Relaxed structures from a DFT study of N on O's site in amorphous In-Ga-Zn oxide (In:Ga:Zn = 1:2:1)

They can include metastable forms and reference structures, such as a clean host or a free molecule. Learned potentials proposed many of the starting structures, and made any amorphous part.

A periodic cell (Ga36In18NO98Zn18, charge +1), relaxed in r2SCAN:
171
Lattice="12.8631 0 0 0 12.8631 0 0 0 12.8631" pbc="T T T"
Ga 9.62 11.453 0.001
In 4.031 1.283 0.146
O 5.254 12.452 0.059
O 12.552 9.813 0.31
O 9.764 5.193 0.396
Ga 1.931 5.989 0.375
In 3.117 9.698 0.36
O 7.172 9.983 0.366
O 11.943 7.21 0.544
O 2.029 7.828 0.511
O 3.565 5.116 0.564
O 6.711 5.027 0.68
O 8.165 7.429 0.675
Zn 0.281 1.773 0.776
O 2.178 2.248 0.887
O 11.927 3.823 0.946
Ga 10.258 2.87 1.106
Ga 0.413 8.44 1.234
In 6.205 8.38 1.189
Ga 6.552 3.183 1.268
O 8.344 2.409 1.404
O 0.278 12.504 1.352
O 4.739 2.764 1.466
O 11.346 1.433 1.558
Ga 2.971 3.714 1.723
In 10.172 6.939 1.714
Ga 5.108 11.677 1.729
O 9.811 11.87 1.809
O 1.452 5.007 1.917
O 4.738 9.838 1.872
O 3.516 12.756 1.893
O 1.996 10.241 2.032
Ga 1.801 12.028 2.261
Ga 11.503 12.587 2.393
Ga 12.629 4.509 2.51
O 10.241 8.731 2.792
Zn 7.015 5.668 2.887
O 6.059 7.315 2.919
O 6.33 12.313 2.877
O 0.348 8.309 3.029
O 11.502 5.843 3.128
O 6.663 3.723 3.229
Zn 3.154 1.319 3.338
O 8.815 6.316 3.255
In 8.308 11.703 3.272
Zn 8.264 2.399 3.466
O 9.995 3.422 3.484
O 3.14 3.328 3.568
O 1.585 0.297 3.665
Zn 2.037 9.153 3.687
Ga 11.729 9.305 3.674
O 11.979 11.115 3.671
Zn 8.65 8.273 3.78
O 7.362 9.768 3.819
O 12.838 3.332 3.943
O 11.43 0.606 4.063
O 3.444 7.952 4.135
In 5.273 8.958 4.088
O 8.373 0.718 4.279
Ga 9.939 5.18 4.298
Ga 11.295 2.376 4.367
In 5.051 3.391 4.572
Zn 5.472 12.346 4.63
Zn 12.657 6.601 4.704
O 4.491 1.209 4.798
Zn 1.666 3.91 4.833
O 4.39 10.743 4.852
Zn 0.885 12.102 4.986
O 9.441 11.14 5.102
O 1.518 5.824 5.16
O 12.054 8.405 5.29
O 1.712 10.224 5.266
Ga 10.947 12.185 5.328
O 4.444 5.33 5.449
Ga 3.135 6.671 5.373
O 8.459 4.962 5.49
O 11.208 5.424 5.654
O 8.981 8.184 5.774
In 7.833 10.007 5.928
O 6.276 8.236 5.952
O 6.811 11.972 6.027
O 10.446 2.171 6.099
Ga 8.179 0.526 6.159
O 2.202 2.705 6.33
Ga 3.161 10.852 6.315
Ga 3.503 1.347 6.409
O 7.385 2.244 6.36
O 12.457 11.784 6.356
In 7.695 6.611 6.481
Zn 0.232 9.797 6.478
O 2.423 12.635 6.489
N 10.162 0.755 6.576
Zn 10.686 8.064 6.633
O 4.858 3.026 6.676
Zn 8.805 3.461 6.665
O 3.447 7.571 7.059
Ga 4.733 4.814 7.225
Ga 11.173 5.019 7.436
O 4.514 10.624 7.621
Ga 6.147 1.945 7.734
Ga 1.057 2.823 7.735
O 6.387 5.419 7.678
In 5.234 8.687 7.671
O 4.646 0.681 7.805
O 0.239 1.216 7.78
O 11.74 9.321 7.752
O 12.765 4.213 7.881
O 7.163 10.116 7.941
O 1.686 10.476 7.894
Ga 6.057 11.789 7.924
Ga 1.077 12.331 7.942
O 7.331 0.382 8.105
Ga 11.37 0.601 8.11
O 11.03 6.749 8.115
O 9.704 4.177 8.192
O 8.324 7.102 8.425
O 3.558 5.187 8.602
Ga 2.802 6.902 8.661
O 1.042 6.621 8.949
Zn 12.499 7.878 8.969
O 9.587 11.494 8.962
O 12.292 12.06 9.007
Ga 11.292 10.507 9.119
O 5.644 2.866 9.233
Ga 8.466 10.047 9.259
Zn 8.757 0.36 9.435
O 5.562 7.647 9.433
O 2.272 12.665 9.448
O 10.528 1.395 9.536
O 1.871 3.09 9.465
Ga 4.075 0.259 9.611
In 6.92 6.067 9.61
Ga 9.784 7.205 9.552
O 9.983 9.077 9.702
Zn 3.855 3.595 9.835
In 0.568 4.798 9.845
O 5.523 12.027 9.812
In 1.936 10.129 9.914
O 3.041 8.281 9.955
In 9.751 3.326 10.114
O 12.688 9.56 10.223
O 8.057 1.95 10.388
Zn 1.669 1.415 10.548
O 11.617 4.09 10.627
O 7.386 9.745 10.668
Ga 6.612 3.186 10.76
O 11.213 6.921 10.765
O 3.696 1.578 10.93
O 7.964 4.58 10.851
Ga 4.685 8.288 10.883
O 5.269 4.671 10.961
O 8.348 7.113 11.052
Zn 11.266 1.026 11.323
O 4.582 9.858 11.748
In 6.314 11.25 11.652
O 0.305 0.978 11.758
O 0.953 5.415 11.823
In 11.469 8.731 11.775
O 2.045 10.912 11.82
O 11.044 12.028 11.852
Ga 8.202 8.789 12.098
O 8.219 12.477 12.123
O 9.932 2.288 12.177
Ga 8.217 1.457 12.305
In 11.696 5.353 12.273
In 0.172 11.668 12.284
O 6.506 2.301 12.414
O 5.247 7.296 12.389
Ga 8.224 5.79 12.458
O 9.766 9.644 12.486
Ga 5.13 5.469 12.595

A periodic cell (Ga36In18NO98Zn18, charge +1), relaxed in HSE06:
171
Lattice="12.8631 0 0 0 12.8631 0 0 0 12.8631" pbc="T T T"
Ga 9.613 11.465 0
O 5.25 12.451 0.052
In 4.043 1.281 0.151
O 12.551 9.802 0.308
O 7.132 9.979 0.347
O 9.752 5.264 0.361
Ga 1.908 5.978 0.381
In 3.102 9.682 0.356
O 2.014 7.816 0.515
O 3.546 5.119 0.568
O 11.928 7.214 0.551
O 6.704 5.037 0.67
O 8.133 7.449 0.667
Zn 0.306 1.722 0.779
O 2.193 2.233 0.888
O 11.862 3.844 0.959
Ga 10.265 2.816 1.079
Ga 0.399 8.426 1.233
In 6.182 8.376 1.173
Ga 6.574 3.196 1.256
O 8.373 2.45 1.42
O 4.756 2.777 1.425
O 0.284 12.48 1.364
O 11.37 1.417 1.551
Ga 2.968 3.709 1.713
In 10.161 6.926 1.721
Ga 5.108 11.666 1.716
O 4.727 9.835 1.849
O 9.794 11.88 1.808
O 1.426 4.976 1.903
O 3.522 12.753 1.888
O 2.011 10.243 2.028
Ga 1.813 12.021 2.269
Ga 11.496 12.576 2.396
Ga 12.602 4.497 2.514
O 10.245 8.711 2.788
Zn 7.011 5.683 2.874
O 6.045 7.331 2.906
O 6.33 12.289 2.865
O 0.35 8.332 3.026
O 11.497 5.843 3.138
O 6.642 3.732 3.227
Zn 3.16 1.31 3.336
O 8.813 6.316 3.262
In 8.303 11.713 3.275
Zn 8.273 2.417 3.466
O 3.148 3.322 3.552
O 9.995 3.428 3.555
O 1.596 0.28 3.671
Zn 2.042 9.165 3.695
Ga 11.725 9.301 3.67
O 11.924 11.112 3.673
Zn 8.66 8.282 3.791
O 7.363 9.772 3.832
O 12.83 3.332 3.952
O 11.422 0.611 4.054
In 5.284 8.956 4.09
O 3.452 7.968 4.161
O 8.344 0.724 4.27
Ga 9.94 5.19 4.317
Ga 11.296 2.372 4.389
In 5.041 3.397 4.561
Zn 5.486 12.351 4.623
Zn 12.658 6.602 4.712
O 4.488 1.215 4.799
Zn 1.67 3.905 4.832
O 4.404 10.742 4.84
Zn 0.919 12.146 5.048
O 9.412 11.167 5.105
O 1.526 5.824 5.15
O 12.058 8.414 5.285
O 1.726 10.239 5.283
Ga 10.947 12.172 5.303
O 4.434 5.319 5.444
Ga 3.139 6.668 5.371
O 8.466 4.988 5.513
O 11.207 5.45 5.672
O 8.982 8.202 5.787
In 7.828 10.014 5.926
O 6.277 8.236 5.958
O 6.812 11.978 6.033
Ga 8.189 0.517 6.147
O 10.45 2.138 6.111
O 2.211 2.707 6.349
Ga 3.186 10.859 6.302
O 12.439 11.785 6.348
Ga 3.516 1.357 6.415
O 7.412 2.23 6.391
In 7.703 6.628 6.488
Zn 0.235 9.818 6.481
O 2.441 12.634 6.505
N 10.169 0.751 6.565
Zn 10.701 8.06 6.635
O 4.887 3.031 6.657
Zn 8.817 3.465 6.658
O 3.447 7.55 7.068
Ga 4.744 4.811 7.216
Ga 11.183 5.023 7.446
O 4.533 10.605 7.597
Ga 6.159 1.938 7.74
O 6.371 5.465 7.675
In 5.225 8.668 7.663
O 4.646 0.7 7.812
O 0.256 1.202 7.779
Ga 1.061 2.815 7.751
O 11.768 9.302 7.76
O 12.762 4.199 7.896
O 7.181 10.122 7.933
O 1.699 10.489 7.933
Ga 6.066 11.774 7.928
Ga 1.114 12.333 7.992
O 7.319 0.367 8.116
Ga 11.388 0.571 8.084
O 11.022 6.745 8.129
O 9.723 4.166 8.189
O 8.334 7.09 8.424
O 3.569 5.173 8.592
Ga 2.792 6.87 8.656
O 9.613 11.497 8.948
O 1.038 6.593 8.967
Zn 12.482 7.847 8.999
O 12.305 12.046 9.002
Ga 11.304 10.493 9.106
O 5.66 2.878 9.226
Ga 8.475 10.073 9.255
Zn 8.781 0.377 9.387
O 5.57 7.67 9.435
O 10.552 1.391 9.511
O 1.863 3.098 9.482
O 2.289 12.711 9.459
Ga 4.086 0.272 9.613
In 6.923 6.092 9.596
Ga 9.777 7.223 9.558
O 9.979 9.088 9.686
Zn 3.865 3.598 9.843
O 5.506 12.014 9.806
In 0.555 4.782 9.861
In 1.902 10.057 9.928
O 3.029 8.242 9.956
In 9.764 3.32 10.093
O 12.67 9.537 10.235
O 8.077 1.978 10.356
Zn 1.688 1.423 10.569
O 11.595 4.114 10.632
O 7.402 9.786 10.664
Ga 6.624 3.213 10.751
O 7.953 4.614 10.829
O 11.199 6.945 10.773
O 3.718 1.58 10.946
Ga 4.667 8.273 10.883
O 5.253 4.655 10.978
O 8.328 7.145 11.043
Zn 11.282 0.999 11.291
In 6.287 11.241 11.642
O 4.557 9.842 11.742
O 0.315 0.955 11.763
O 0.924 5.41 11.833
In 11.448 8.738 11.791
O 2.018 10.871 11.805
O 11.056 12.021 11.871
Ga 8.186 8.809 12.096
O 8.215 12.477 12.116
O 9.936 2.259 12.159
Ga 8.224 1.45 12.25
In 11.674 5.368 12.275
In 0.173 11.653 12.301
O 6.557 2.32 12.403
Ga 8.206 5.827 12.442
O 5.222 7.285 12.387
O 9.751 9.657 12.483
Ga 5.113 5.46 12.601

A periodic cell (Ga36In18NO98Zn18, net moment 1 μB), relaxed in r2SCAN:
171
Lattice="12.8631 0 0 0 12.8631 0 0 0 12.8631" pbc="T T T"
O 5.222 12.367 0.123
In 4.013 1.207 0.209
Ga 1.961 5.98 0.313
O 3.59 5.079 0.435
O 9.834 5.112 0.365
In 3.132 9.642 0.411
O 12.519 9.798 0.408
O 7.136 9.875 0.41
O 6.772 4.992 0.569
O 11.988 7.165 0.573
O 2.041 7.811 0.564
Zn 0.226 1.828 0.651
O 8.253 7.375 0.702
O 12.016 3.802 0.798
O 2.188 2.221 0.906
Ga 10.254 2.906 0.869
Ga 6.694 3.192 1.225
O 4.848 2.788 1.314
In 6.282 8.247 1.3
Ga 0.414 8.402 1.278
O 0.211 12.534 1.443
O 11.325 1.549 1.583
O 8.491 2.667 1.573
Ga 3.063 3.696 1.642
In 10.217 6.882 1.724
Ga 5.019 11.598 1.776
O 9.803 11.89 1.789
O 1.527 5.004 1.861
O 4.731 9.742 1.916
O 3.468 12.744 1.983
O 2 10.268 2.082
Ga 12.686 4.492 2.381
Ga 1.734 12.038 2.356
Ga 11.414 12.722 2.409
O 10.306 8.711 2.786
O 6.227 12.233 2.925
O 6.051 7.205 3.036
O 11.554 5.757 3.123
O 0.35 8.329 3.081
In 8.219 11.684 3.191
O 6.652 3.698 3.285
O 8.899 6.337 3.283
Zn 3.049 1.341 3.412
Zn 7.077 5.613 3.367
Zn 8.401 2.434 3.513
O 3.252 3.329 3.497
Zn 2.027 9.22 3.748
Ga 11.731 9.351 3.721
O 1.508 0.293 3.771
O 0.128 3.297 3.753
Zn 8.725 8.324 3.796
O 7.288 9.692 3.778
O 11.954 11.175 3.829
O 11.146 0.651 4.087
O 10.013 3.403 4.055
O 3.4 7.963 4.144
In 5.231 8.943 4.095
O 8.183 0.707 4.225
Ga 11.526 2.405 4.441
Ga 9.931 5.221 4.41
In 5.1 3.302 4.63
Zn 12.687 6.65 4.613
Zn 5.322 12.303 4.648
Zn 1.762 3.974 4.675
O 4.403 1.179 4.878
O 4.254 10.698 4.894
O 9.386 10.946 4.856
O 1.528 5.839 5.119
Zn 0.746 12.171 5.142
O 12.063 8.417 5.315
O 1.583 10.306 5.305
Ga 10.77 12.089 5.273
O 8.209 5.148 5.401
Ga 3.142 6.678 5.387
O 4.478 5.353 5.474
O 11.098 5.722 5.747
O 8.97 8.24 5.808
In 7.786 10.036 5.902
O 6.204 8.301 6.01
O 6.704 11.927 5.995
Ga 7.942 0.581 6.07
O 2.07 2.672 6.16
O 7.194 2.336 6.317
O 11.833 2.303 6.264
Ga 3.062 10.873 6.39
Ga 3.384 1.373 6.487
In 7.615 6.776 6.524
O 12.244 12.144 6.529
N 9.768 0.328 6.627
Zn 10.702 7.949 6.632
Zn 0.257 9.711 6.56
O 2.318 12.652 6.592
O 4.696 3.025 6.736
Zn 8.18 3.879 6.873
O 3.404 7.635 7.046
Ga 0.57 2.739 7.168
Ga 4.749 4.827 7.238
Ga 11.443 0.875 7.492
Ga 11.149 5.012 7.453
O 6.518 5.216 7.658
In 5.156 8.747 7.732
O 11.715 9.321 7.747
O 4.47 10.674 7.659
Ga 6.006 1.931 7.761
O 12.81 4.307 7.828
O 4.529 0.696 7.885
O 1.671 10.448 7.909
Ga 6.035 11.765 7.948
O 7.198 0.416 8.014
O 9.677 4.055 8.042
O 7.171 10.142 7.952
O 0.39 1.243 8.221
O 10.982 6.72 8.219
Ga 1.112 12.343 8.169
O 8.272 7.086 8.465
O 3.676 5.306 8.632
Ga 2.797 6.948 8.665
O 1.059 6.592 8.92
Zn 8.907 0.401 8.958
Zn 12.473 7.792 9.023
O 9.629 11.457 8.963
Ga 11.326 10.474 9.147
O 10.665 1.359 9.166
O 5.667 2.881 9.271
Ga 8.467 10.059 9.291
O 12.509 11.882 9.348
O 5.567 7.638 9.427
In 6.884 6.009 9.641
Ga 9.723 7.208 9.611
O 2.358 12.477 9.611
Ga 4.115 0.178 9.707
O 2.107 3.177 9.737
O 9.972 9.068 9.725
In 0.726 4.695 9.774
O 5.597 11.986 9.838
Zn 3.935 3.684 9.896
O 3.071 8.323 9.94
In 9.887 3.215 10.018
In 1.884 10.139 9.98
O 8.145 1.861 10.141
O 12.713 9.354 10.244
Zn 11.687 0.495 10.539
O 11.676 4.132 10.483
Zn 1.764 1.482 10.566
Ga 6.758 3.165 10.714
O 7.389 9.706 10.693
O 8.109 4.521 10.759
O 5.423 4.745 10.905
O 11.085 6.924 10.868
Ga 4.709 8.287 10.901
O 3.791 1.45 11.022
O 8.265 7.072 11.077
O 0.363 0.907 11.716
O 0.971 5.508 11.746
O 4.558 9.86 11.75
In 6.311 11.189 11.706
In 11.474 8.724 11.834
O 11.094 11.95 11.8
O 2.008 10.819 11.927
Ga 8.332 1.302 11.962
O 9.921 2.244 12.031
Ga 8.195 8.745 12.134
O 8.207 12.36 12.136
In 11.742 5.354 12.168
O 6.767 2.269 12.358
O 5.253 7.307 12.428
In 0.193 11.655 12.405
Ga 8.28 5.721 12.45
O 9.753 9.62 12.515
Ga 5.195 5.468 12.572
Ga 9.675 11.438 12.838

A periodic cell (Ga36In18NO98Zn18, net moment 1 μB), relaxed in HSE06:
171
Lattice="12.8631 0 0 0 12.8631 0 0 0 12.8631" pbc="T T T"
O 5.238 12.365 0.122
In 4.037 1.202 0.213
O 9.821 5.186 0.348
Ga 1.945 5.969 0.317
O 3.577 5.074 0.433
In 3.119 9.628 0.406
O 12.521 9.784 0.402
O 7.112 9.877 0.394
O 6.761 4.999 0.56
O 11.962 7.173 0.576
O 2.03 7.799 0.57
Zn 0.241 1.781 0.651
O 8.219 7.394 0.699
O 11.956 3.806 0.817
O 2.204 2.203 0.897
Ga 10.258 2.849 0.875
Ga 6.704 3.199 1.209
O 4.86 2.787 1.3
In 6.255 8.254 1.273
Ga 0.399 8.384 1.273
O 0.225 12.511 1.443
O 11.341 1.505 1.556
O 8.497 2.698 1.589
Ga 3.053 3.686 1.629
In 10.196 6.879 1.729
O 1.505 4.976 1.846
Ga 5.033 11.588 1.766
O 9.789 11.89 1.789
O 4.726 9.742 1.901
O 3.485 12.74 1.972
O 2.021 10.272 2.075
Ga 1.755 12.035 2.349
Ga 12.66 4.488 2.382
Ga 11.421 12.693 2.413
O 10.306 8.698 2.79
O 6.237 12.214 2.92
O 6.041 7.229 3.012
O 11.545 5.762 3.125
O 0.352 8.348 3.072
In 8.223 11.707 3.206
O 6.632 3.717 3.295
Zn 7.064 5.632 3.323
O 8.892 6.337 3.295
Zn 3.065 1.327 3.405
Zn 8.388 2.456 3.53
O 3.245 3.324 3.48
Zn 2.034 9.223 3.741
Ga 11.732 9.35 3.711
O 1.524 0.278 3.763
O 0.108 3.3 3.756
Zn 8.728 8.333 3.807
O 7.288 9.7 3.803
O 11.93 11.175 3.806
O 11.144 0.657 4.074
O 10.01 3.407 4.08
In 5.242 8.945 4.095
O 8.167 0.722 4.235
O 3.413 7.977 4.164
Ga 9.928 5.226 4.425
Ga 11.517 2.405 4.456
In 5.071 3.322 4.614
Zn 12.677 6.646 4.623
Zn 5.339 12.307 4.646
Zn 1.751 3.968 4.666
O 4.405 1.189 4.876
O 4.271 10.698 4.889
O 9.371 10.978 4.866
O 1.532 5.84 5.103
Zn 0.768 12.18 5.153
O 12.065 8.428 5.307
O 1.596 10.313 5.306
Ga 10.77 12.104 5.26
O 8.237 5.17 5.436
Ga 3.14 6.676 5.382
O 4.466 5.347 5.467
O 11.113 5.712 5.751
O 8.972 8.259 5.822
In 7.786 10.044 5.902
O 6.205 8.29 6.018
O 6.712 11.933 6.003
Ga 7.943 0.581 6.079
O 2.077 2.68 6.172
O 11.843 2.279 6.27
O 7.232 2.328 6.373
Ga 3.078 10.88 6.378
Ga 3.393 1.382 6.485
In 7.629 6.791 6.534
O 12.235 12.139 6.503
N 9.772 0.329 6.64
Zn 10.714 7.966 6.639
Zn 0.271 9.712 6.56
O 2.334 12.652 6.594
O 4.724 3.031 6.714
Zn 8.192 3.894 6.89
O 3.394 7.617 7.05
Ga 0.569 2.735 7.169
Ga 4.763 4.826 7.226
Ga 11.466 0.851 7.503
Ga 11.157 5.017 7.462
O 4.488 10.658 7.638
O 6.514 5.243 7.66
In 5.138 8.727 7.716
Ga 6.013 1.923 7.774
O 11.742 9.307 7.755
O 4.516 0.722 7.896
O 12.806 4.29 7.851
O 7.195 10.144 7.944
O 1.687 10.453 7.916
O 7.186 0.397 8.034
Ga 6.052 11.74 7.955
O 9.697 4.054 8.056
O 0.411 1.232 8.207
O 10.974 6.72 8.217
Ga 1.141 12.34 8.182
O 8.275 7.073 8.471
O 3.683 5.301 8.613
Ga 2.785 6.928 8.663
Zn 8.925 0.409 8.929
O 1.056 6.57 8.951
O 9.644 11.458 8.971
Zn 12.46 7.768 9.064
Ga 11.331 10.465 9.135
O 10.685 1.36 9.169
O 5.67 2.891 9.273
Ga 8.475 10.073 9.293
O 12.503 11.882 9.309
O 5.567 7.657 9.423
In 6.878 6.027 9.637
Ga 9.72 7.216 9.611
O 2.365 12.468 9.621
Ga 4.117 0.168 9.704
O 9.97 9.071 9.708
O 2.106 3.195 9.8
In 0.708 4.681 9.801
O 5.582 11.962 9.833
Zn 3.937 3.705 9.884
O 3.061 8.31 9.932
In 9.898 3.212 10.013
In 1.869 10.113 9.976
O 8.156 1.883 10.121
O 12.699 9.364 10.253
Zn 11.699 0.464 10.534
O 11.658 4.147 10.503
Zn 1.79 1.475 10.593
Ga 6.769 3.19 10.704
O 8.101 4.546 10.748
O 7.399 9.729 10.691
O 5.424 4.763 10.901
O 11.098 6.945 10.857
Ga 4.692 8.283 10.895
O 3.801 1.416 11.037
O 8.26 7.093 11.074
O 0.374 0.878 11.715
In 6.298 11.181 11.698
O 0.937 5.504 11.766
In 11.46 8.732 11.84
O 4.546 9.845 11.756
O 11.105 11.941 11.814
Ga 8.324 1.301 11.926
O 1.988 10.781 11.915
O 9.9 2.248 12.03
Ga 8.186 8.759 12.133
O 8.207 12.367 12.126
In 11.714 5.366 12.179
O 6.784 2.287 12.343
Ga 8.265 5.75 12.442
O 5.228 7.302 12.421
In 0.195 11.636 12.414
O 9.744 9.63 12.507
Ga 5.181 5.467 12.569
Ga 9.67 11.447 12.836

A periodic cell (Ga36In18NO98Zn18, charge -1), relaxed in r2SCAN:
171
Lattice="12.8631 0 0 0 12.8631 0 0 0 12.8631" pbc="T T T"
In 3.982 1.193 0.144
O 5.232 12.371 0.138
Ga 1.99 6.015 0.305
Zn 0.374 1.904 0.431
O 9.869 5.019 0.443
O 3.625 5.12 0.443
In 3.146 9.701 0.367
O 7.142 9.83 0.411
O 12.489 9.836 0.371
O 2.08 7.847 0.526
O 6.79 5.01 0.567
O 12.031 7.177 0.596
O 8.339 7.361 0.718
O 2.247 2.276 0.843
O 12.091 3.618 0.78
Ga 10.216 2.897 1.025
Ga 6.666 3.214 1.232
Ga 0.468 8.478 1.234
O 4.848 2.78 1.275
In 6.268 8.237 1.295
O 0.145 12.818 1.322
O 8.419 2.719 1.635
Ga 3.113 3.711 1.641
In 10.261 6.905 1.744
O 1.546 5.007 1.826
Ga 4.99 11.637 1.805
O 9.825 11.917 1.811
O 4.731 9.762 1.914
O 3.404 12.737 1.939
O 1.945 10.295 1.988
O 11.041 1.734 2.251
Ga 1.585 12.059 2.299
Ga 12.739 4.428 2.355
Ga 11.427 12.682 2.536
O 10.324 8.746 2.785
O 0.404 8.27 3.031
O 6.229 12.223 2.952
O 11.576 5.687 3.092
O 6.173 7.281 3.085
O 6.599 3.741 3.322
O 8.953 6.348 3.299
In 8.274 11.747 3.266
Zn 3.038 1.312 3.399
O 12.322 11.13 3.35
O 3.252 3.314 3.492
Zn 7.109 5.629 3.478
Zn 8.347 2.512 3.562
Ga 11.807 9.408 3.618
O 1.471 0.315 3.721
O 0.144 3.272 3.737
Zn 2.088 9.239 3.668
Zn 8.754 8.33 3.812
O 7.399 9.776 3.843
O 3.458 7.965 4.076
In 5.284 8.997 4.107
O 8.175 0.758 4.223
Ga 11.48 2.29 4.175
O 11.358 0.439 4.347
O 9.951 3.396 4.269
Ga 9.969 5.23 4.428
Zn 12.762 6.737 4.469
In 5.078 3.265 4.68
Zn 1.732 3.945 4.699
Zn 5.309 12.303 4.669
O 4.364 1.166 4.905
O 4.255 10.692 4.877
O 9.536 11.106 5.021
Zn 0.573 12.104 4.959
O 1.539 5.849 5.064
O 12.052 8.477 5.226
O 1.582 10.279 5.193
Ga 3.154 6.693 5.323
O 8.176 5.234 5.386
O 4.488 5.37 5.449
O 11.095 5.847 5.761
O 8.983 8.261 5.836
Ga 10.674 12.354 5.821
In 7.9 10.113 5.942
O 6.215 8.348 6.021
O 6.718 11.949 5.995
Ga 7.86 0.665 6.061
O 2.002 2.634 6.14
O 11.857 2.38 6.155
O 7.025 2.39 6.259
Ga 2.989 10.85 6.344
Ga 3.273 1.316 6.49
In 7.593 6.839 6.547
Zn 0.17 9.799 6.472
O 12.34 11.841 6.542
O 2.246 12.603 6.513
Zn 10.741 7.884 6.564
O 4.586 3.058 6.779
Zn 8.025 3.937 6.807
N 9.55 0.581 6.865
O 3.407 7.629 6.997
Ga 0.521 2.574 7.196
Ga 4.722 4.858 7.216
Ga 10.519 2.063 7.366
Ga 11.223 5.014 7.407
O 6.508 5.207 7.634
O 4.459 10.71 7.608
In 5.105 8.784 7.703
O 11.678 9.238 7.723
Ga 5.873 1.935 7.766
O 9.776 3.794 7.762
O 1.633 10.339 7.805
O 4.407 0.721 7.907
O 12.783 4.182 7.883
Ga 6.038 11.764 7.945
O 7.066 0.478 8.046
O 7.218 10.174 7.959
Ga 0.962 12.292 8.019
O 11.024 6.622 8.301
O 0.757 1.267 8.427
O 8.34 6.867 8.475
Ga 2.805 6.972 8.631
O 3.736 5.367 8.655
Zn 8.936 0.358 8.836
O 1.07 6.564 8.838
Zn 12.536 7.812 8.868
Ga 11.307 10.401 9.134
O 9.659 11.433 9.116
O 10.75 1.603 9.18
O 5.699 2.92 9.286
Ga 8.465 10.06 9.342
O 5.602 7.681 9.384
O 12.552 11.754 9.375
O 2.346 12.255 9.504
Ga 9.731 7.138 9.639
Ga 4.047 0.029 9.68
In 6.843 5.987 9.653
O 9.933 8.989 9.692
In 0.725 4.717 9.785
O 5.584 11.916 9.831
Zn 3.989 3.74 9.914
O 3.084 8.348 9.892
In 1.832 10.17 9.911
O 2.177 3.323 9.957
O 8.215 1.774 10.195
O 12.685 9.248 10.215
Zn 11.758 0.447 10.319
Zn 1.724 1.463 10.271
In 9.919 3.18 10.287
O 11.678 4.176 10.538
Ga 6.828 3.106 10.702
O 7.367 9.675 10.708
O 8.194 4.455 10.757
O 5.494 4.771 10.911
Ga 4.723 8.315 10.86
O 3.722 1.319 10.96
O 10.857 6.852 11.069
O 8.126 7.023 11.11
O 0.38 0.933 11.574
O 4.562 9.878 11.721
In 6.314 11.179 11.724
O 0.955 5.588 11.751
In 11.473 8.682 11.829
O 11.073 12.046 11.787
O 1.953 10.803 11.898
Ga 8.326 1.233 12.022
Ga 8.2 8.717 12.139
O 9.935 2.138 12.223
O 8.183 12.309 12.222
In 11.772 5.333 12.251
O 6.786 2.261 12.362
O 5.244 7.338 12.414
In 0.169 11.718 12.355
Ga 8.331 5.713 12.492
O 9.756 9.633 12.464
Ga 5.225 5.502 12.564
Ga 9.715 11.438 12.852
